Relaxed structures: In2SnC

In In2SnC, every Sn atom was replaced by Zr, Hf or Pb. Each began in the structure of In2SnC, and the atoms and the lattice relaxed within its symmetry.

In2SnC (P63/mmc), relaxed in LDA (VASP):
{"group": "P6_3/mmc", "cell": {"a": 3.473, "c": 14.525}, "sites": [["C", "2a", 0, 0, 0], ["In", "4f", "1/3", "2/3", 0.5838], ["Sn", "2c", "1/3", "2/3", 0.25]]}

In2SnC (P63/mmc), relaxed in BEEF-vdW (VASP):
{"group": "P6_3/mmc", "cell": {"a": 3.577, "c": 15.19}, "sites": [["C", "2a", 0, 0, 0], ["In", "4f", "1/3", "2/3", 0.5823], ["Sn", "2c", "1/3", "2/3", 0.25]]}

In2SnC (P63/mmc), relaxed in r2SCAN+SOC (our DFT code):
{"group": "P6_3/mmc", "cell": {"a": 3.524, "c": 14.774}, "sites": [["C", "2a", 0, 0, 0], ["In", "4f", "1/3", "2/3", 0.5831], ["Sn", "2c", "1/3", "2/3", 0.25]]}

In2SnC (P63/mmc), relaxed in HISS (our DFT code):
{"group": "P6_3/mmc", "cell": {"a": 3.488, "c": 14.712}, "sites": [["C", "2a", 0, 0, 0], ["In", "4f", "1/3", "2/3", 0.5823], ["Sn", "2c", "1/3", "2/3", 0.25]]}

In2ZrC (P63/mmc), relaxed in PBEsol (our DFT code):
{"group": "P6_3/mmc", "cell": {"a": 3.261, "c": 15.843}, "sites": [["C", "2a", 0, 0, 0], ["In", "4f", "1/3", "2/3", 0.5891], ["Zr", "2c", "1/3", "2/3", 0.25]]}

In2ZrC (P63/mmc), relaxed in LDA (VASP):
{"group": "P6_3/mmc", "cell": {"a": 3.232, "c": 15.71}, "sites": [["C", "2a", 0, 0, 0], ["In", "4f", "1/3", "2/3", 0.5894], ["Zr", "2c", "1/3", "2/3", 0.25]]}

In2ZrC (P63/mmc), relaxed in BEEF-vdW (VASP):
{"group": "P6_3/mmc", "cell": {"a": 3.323, "c": 16.117}, "sites": [["C", "2a", 0, 0, 0], ["In", "4f", "1/3", "2/3", 0.5888], ["Zr", "2c", "1/3", "2/3", 0.25]]}

In2ZrC (P63/mmc), relaxed in r2SCAN+SOC (our DFT code):
{"group": "P6_3/mmc", "cell": {"a": 3.306, "c": 15.908}, "sites": [["C", "2a", 0, 0, 0], ["In", "4f", "1/3", "2/3", 0.5873], ["Zr", "2c", "1/3", "2/3", 0.25]]}

In2ZrC (P63/mmc), relaxed in HSE06 (our DFT code):
{"group": "P6_3/mmc", "cell": {"a": 3.32, "c": 15.795}, "sites": [["C", "2a", 0, 0, 0], ["In", "4f", "1/3", "2/3", 0.5846], ["Zr", "2c", "1/3", "2/3", 0.25]]}

In2HfC (P63/mmc), relaxed in PBEsol (our DFT code):
{"group": "P6_3/mmc", "cell": {"a": 3.243, "c": 15.802}, "sites": [["C", "2a", 0, 0, 0], ["Hf", "2c", "1/3", "2/3", 0.25], ["In", "4f", "1/3", "2/3", 0.5898]]}

In2HfC (P63/mmc), relaxed in LDA (VASP):
{"group": "P6_3/mmc", "cell": {"a": 3.209, "c": 15.662}, "sites": [["C", "2a", 0, 0, 0], ["Hf", "2c", "1/3", "2/3", 0.25], ["In", "4f", "1/3", "2/3", 0.5903]]}

In2HfC (P63/mmc), relaxed in BEEF-vdW (VASP):
{"group": "P6_3/mmc", "cell": {"a": 3.303, "c": 16.057}, "sites": [["C", "2a", 0, 0, 0], ["Hf", "2c", "1/3", "2/3", 0.25], ["In", "4f", "1/3", "2/3", 0.5897]]}

In2HfC (P63/mmc), relaxed in r2SCAN+SOC (our DFT code):
{"group": "P6_3/mmc", "cell": {"a": 3.281, "c": 15.83}, "sites": [["C", "2a", 0, 0, 0], ["Hf", "2c", "1/3", "2/3", 0.25], ["In", "4f", "1/3", "2/3", 0.5889]]}

In2HfC (P63/mmc), relaxed in HSE06 (our DFT code):
{"group": "P6_3/mmc", "cell": {"a": 3.331, "c": 15.553}, "sites": [["C", "2a", 0, 0, 0], ["Hf", "2c", "1/3", "2/3", 0.25], ["In", "4f", "1/3", "2/3", 0.586]]}

In2PbC (P63/mmc), unstable to distortion according to a learned potential, relaxed in PBEsol (our DFT code):
{"group": "P6_3/mmc", "cell": {"a": 3.524, "c": 15.273}, "sites": [["C", "2a", 0, 0, 0], ["In", "4f", "1/3", "2/3", 0.5798], ["Pb", "2c", "1/3", "2/3", 0.25]]}

In2PbC (P63/mmc), unstable to distortion according to a learned potential, relaxed in LDA (VASP):
{"group": "P6_3/mmc", "cell": {"a": 3.498, "c": 15.042}, "sites": [["C", "2a", 0, 0, 0], ["In", "4f", "1/3", "2/3", 0.5803], ["Pb", "2c", "1/3", "2/3", 0.25]]}

In2PbC (P63/mmc), unstable to distortion according to a learned potential, relaxed in BEEF-vdW (VASP):
{"group": "P6_3/mmc", "cell": {"a": 3.606, "c": 15.884}, "sites": [["C", "2a", 0, 0, 0], ["In", "4f", "1/3", "2/3", 0.578], ["Pb", "2c", "1/3", "2/3", 0.25]]}

In2PbC (P63/mmc), unstable to distortion according to a learned potential, relaxed in r2SCAN+SOC (our DFT code):
{"group": "P6_3/mmc", "cell": {"a": 3.557, "c": 15.323}, "sites": [["C", "2a", 0, 0, 0], ["In", "4f", "1/3", "2/3", 0.5794], ["Pb", "2c", "1/3", "2/3", 0.25]]}

In2PbC (P63/mmc), unstable to distortion according to a learned potential, relaxed in HISS (our DFT code):
{"group": "P6_3/mmc", "cell": {"a": 3.519, "c": 15.187}, "sites": [["C", "2a", 0, 0, 0], ["In", "4f", "1/3", "2/3", 0.5793], ["Pb", "2c", "1/3", "2/3", 0.25]]}

In2PbC (P63/mmc), unstable to distortion according to a learned potential, relaxed in HSE06 (our DFT code):
{"group": "P6_3/mmc", "cell": {"a": 3.541, "c": 15.299}, "sites": [["C", "2a", 0, 0, 0], ["In", "4f", "1/3", "2/3", 0.5794], ["Pb", "2c", "1/3", "2/3", 0.25]]}

In2PbC (P63/mmc), held on the lattice of In2SnC, relaxed in r2SCAN (our DFT code):
{"group": "P6_3/mmc", "cell": {"a": 3.524, "c": 14.781}, "sites": [["C", "2a", 0, 0, 0], ["In", "4f", "1/3", "2/3", 0.5817], ["Pb", "2c", "1/3", "2/3", 0.25]]}

In2PbC (P63/mmc), held on the lattice of In2SnC, relaxed in PBEsol (our DFT code):
{"group": "P6_3/mmc", "cell": {"a": 3.499, "c": 14.7}, "sites": [["C", "2a", 0, 0, 0], ["In", "4f", "1/3", "2/3", 0.582], ["Pb", "2c", "1/3", "2/3", 0.25]]}

In2PbC (P63/mmc), held on the lattice of In2SnC, relaxed in LDA (VASP):
{"group": "P6_3/mmc", "cell": {"a": 3.473, "c": 14.524}, "sites": [["C", "2a", 0, 0, 0], ["In", "4f", "1/3", "2/3", 0.5823], ["Pb", "2c", "1/3", "2/3", 0.25]]}

In2PbC (P63/mmc), held on the lattice of In2SnC, relaxed in BEEF-vdW (VASP):
{"group": "P6_3/mmc", "cell": {"a": 3.577, "c": 15.192}, "sites": [["C", "2a", 0, 0, 0], ["In", "4f", "1/3", "2/3", 0.5804], ["Pb", "2c", "1/3", "2/3", 0.25]]}

In2PbC (P63/mmc), held on the lattice of In2SnC, relaxed in r2SCAN+SOC (our DFT code):
{"group": "P6_3/mmc", "cell": {"a": 3.524, "c": 14.774}, "sites": [["C", "2a", 0, 0, 0], ["In", "4f", "1/3", "2/3", 0.5817], ["Pb", "2c", "1/3", "2/3", 0.25]]}

In2PbC (P63/mmc), held on the lattice of In2SnC, relaxed in HSE06 (our DFT code):
{"group": "P6_3/mmc", "cell": {"a": 3.509, "c": 14.799}, "sites": [["C", "2a", 0, 0, 0], ["In", "4f", "1/3", "2/3", 0.5812], ["Pb", "2c", "1/3", "2/3", 0.25]]}
